Relaxed point defects in Li2NiSn3O8 (P4332)

Each is one defect in a periodic cell, named by the atoms that it adds and removes. Nearby atoms may have rearranged, and its site needn't be the most stable one. Unless it was free, the lattice is the bulk crystal's, which may come from another functional.

One O vacancy (Li16Ni8O63Sn24, net moment 16 μB), relaxed in r2SCAN:
111
Lattice="-8.7035 -8.7035 0 0 8.7035 8.7035 -8.7035 0 -8.7035" pbc="T T T"
Li -14.979 -6.262 -6.744
Li -10.889 -2.158 -6.542
Sn -9.51 1.097 -5.537
Sn -11.873 -5.348 -5.442
O -12.072 -3.316 -5.354
Sn -14.135 -3.157 -5.359
Ni -7.665 -1.121 -5.412
O -9.723 -1.021 -5.373
O -14.007 -5.293 -5.332
Li -12.996 0.03 -4.375
Li -8.694 -4.358 -4.333
Li -17.388 -4.338 -4.35
O -12.038 -5.369 -3.379
O -14.072 -3.378 -3.327
Ni -11.985 -3.277 -3.253
Sn -9.842 -1.17 -3.343
O -7.755 -1.06 -3.347
O -9.725 0.921 -3.32
Sn -7.586 0.995 -3.31
Sn -14.077 -5.447 -3.198
O -11.908 -1.196 -3.194
O -5.528 1.191 -3.224
O -9.9 -3.216 -3.15
O -7.492 3.146 -3.147
Li -10.87 -6.543 -2.186
Li -15.249 -2.193 -2.164
Li -6.543 -2.185 -2.17
Li -10.871 2.143 -2.186
O -11.933 -3.172 -1.157
O -9.956 -1.235 -1.208
Sn -12.077 -1.103 -1.159
Sn -3.34 -1.079 -1.179
O -7.528 1.138 -1.235
O -5.55 3.172 -1.159
Sn -9.891 -3.349 -1.086
Ni -14.145 1.092 -1.09
Ni -5.437 1.087 -1.103
Sn -9.87 5.357 -1.096
Sn -7.618 -5.51 -1.026
O -9.683 -5.384 -1.009
O -7.756 -3.389 -0.963
O -14.114 -1 -0.963
O -5.378 -1 -0.991
O -12.065 0.971 -1.026
O -3.34 0.984 -1.028
Sn -7.618 3.17 -1.015
O -9.686 3.319 -1.007
O -7.747 5.305 -0.951
Li -4.346 -4.314 -0.01
Li -8.718 -0.011 -0.04
Li -4.363 4.342 0.019
O -3.385 -0.96 0.946
O -7.671 -5.314 1.016
O -9.732 -3.342 0.981
O -12.124 -0.953 0.971
O -14.038 1.047 1.012
O -5.303 1.041 1.001
Sn -11.957 1.168 1.002
Sn -3.218 1.162 1.024
O -7.695 3.364 1.024
O -9.737 5.353 0.976
Ni -9.778 -5.434 1.087
Sn -14.247 -0.993 1.104
Sn -5.511 -0.989 1.079
O -9.892 1.173 1.135
O -1.148 1.182 1.119
Ni -9.79 3.265 1.079
Sn -7.698 -3.24 1.158
O -5.568 -3.119 1.215
O -7.551 -1.175 1.159
O -11.893 3.208 1.191
O -3.161 3.206 1.198
Sn -7.702 5.433 1.173
O -5.58 5.584 1.226
O -7.581 7.518 1.205
Li -10.891 -2.17 2.166
Li -6.49 2.191 2.183
O -5.51 -1.124 3.149
O -11.826 1.227 3.124
O -3.017 1.219 3.129
O -7.5 -3.163 3.196
Sn -9.697 1.093 3.173
O -9.84 3.162 3.173
O -1.1 3.197 3.166
O -7.505 5.505 3.212
O -5.572 7.571 3.173
Ni -7.606 -1.076 3.254
O -9.7 -0.976 3.31
Sn -3.134 3.329 3.273
O -3.364 5.381 3.347
Sn -5.43 5.516 3.346
O -7.66 1.012 3.362
O -5.279 3.39 3.398
Li -13.046 0.012 4.337
Sn -9.784 -1.167 5.347
O -7.714 -1.03 5.348
O -9.646 0.958 5.297
O -3.303 3.352 5.341
Sn -7.518 1.006 5.431
O -5.35 5.335 5.383
Ni -3.256 5.444 5.433
O -5.482 1.196 5.521
Sn -5.338 3.264 5.52
O -1.163 5.501 5.539
O -3.151 7.54 5.486
O -7.47 3.133 5.562
O -7.526 1.153 7.5
O -3.202 5.554 7.523
O -1.213 7.484 7.472
O -5.543 3.187 7.56
Li -8.716 -0.006 8.672
